Relaxed structures: Zn0.375Cd0.625Se/Cd0.4375Mg0.5625S0.375Se0.625 on InP(001)

Each layer is strained to the substrate's lattice, and an alloy is one quasirandom cell.

A superlattice of the two layers (Cd25Mg14S7Se41Zn9), relaxed in r2SCAN:
96
Lattice="8.3226 0 0 0 8.3226 0 0 0 35.849" pbc="T T T"
Cd 4.161 0.046 0.848
Zn 0.022 0.057 0.787
Cd 0.025 4.125 0.799
Cd 4.137 4.114 0.829
Se 1.957 0.129 2.3
Se 6.382 0.125 2.265
Se 6.251 4.046 2.39
Se 2.073 4.051 2.447
Zn 2.041 2.045 3.839
Zn 6.289 2.047 3.808
Cd 2.032 6.298 3.803
Cd 6.295 6.287 3.77
Se 4.172 1.954 5.12
Se 8.317 2.079 5.256
Se 4.173 6.344 5.304
Se 8.314 6.238 5.438
Zn 4.166 0.034 6.659
Zn 8.318 0.037 6.675
Cd 4.161 4.098 6.68
Zn 8.316 4.118 6.689
Se 2.083 0.018 7.998
Se 6.24 0.017 8.003
Se 1.959 4.161 8.14
Se 6.358 4.161 8.144
Cd 2.027 2.037 9.679
Cd 6.289 2.037 9.677
Cd 2.029 6.303 9.687
Cd 6.289 6.303 9.686
Se 4.161 2.081 11.193
Se 4.161 6.247 11.243
Se 8.316 1.951 11.34
Se 8.318 6.382 11.392
Cd 4.166 0.03 12.826
Cd 4.174 4.136 12.817
Cd 8.305 4.142 12.794
Zn 8.312 0.036 12.859
Se 1.978 0.106 14.303
Se 6.34 0.107 14.33
Se 2.072 4.053 14.386
Se 6.247 4.061 14.432
Zn 2.051 2.057 15.799
Zn 6.271 2.052 15.84
Cd 2.049 6.265 15.797
Cd 6.274 6.281 15.853
Se 4.142 2.088 17.147
Se 0.021 2.057 17.222
Se 4.14 6.214 17.378
Se 0.025 6.26 17.459
Mg 0.086 0.057 18.838
Mg 0.031 4.1 18.775
Mg 4.13 4.093 18.763
Cd 4.09 0.061 18.855
Se 6.241 4.126 20.195
Se 6.309 0.028 20.276
Se 2.081 4.126 20.301
S 2.009 0.019 20.351
Mg 2.05 6.293 21.71
Mg 2.055 2.016 21.755
Cd 6.277 6.212 21.813
Cd 6.284 2.106 21.881
Se 4.077 2.053 23.288
Se 4.081 6.265 23.261
Se 0.105 2.122 23.392
Se 0.09 6.206 23.363
Cd 4.075 4.166 24.842
Mg 0.091 4.17 24.899
Cd 4.15 8.314 24.91
Cd 0.021 8.32 24.952
Se 6.274 4.094 26.296
S 2.109 0 26.435
S 6.223 0.049 26.375
S 2.038 4.162 26.372
Mg 2.129 2.097 27.709
Mg 2.139 6.226 27.692
Mg 6.179 2.026 27.806
Cd 6.206 6.263 27.802
S 4.12 2.136 29.142
Se 0.028 2.066 29.176
S 4.067 6.181 29.179
Se 0.102 6.254 29.218
Cd 4.049 0.003 30.571
Mg 0.033 4.153 30.637
Mg 4.11 4.155 30.559
Mg 0.099 0.008 30.676
Se 6.221 4.189 32.009
Se 6.26 8.299 32.007
Se 2.085 4.174 32.148
S 2.037 8.314 32.157
Mg 2.065 2.015 33.528
Cd 6.265 2.079 33.578
Mg 2.06 6.313 33.585
Cd 6.259 6.25 33.664
Se 4.097 2.074 35.035
Se 0.069 1.977 35.12
Se 4.087 6.247 35.138
Se 0.069 6.36 35.224
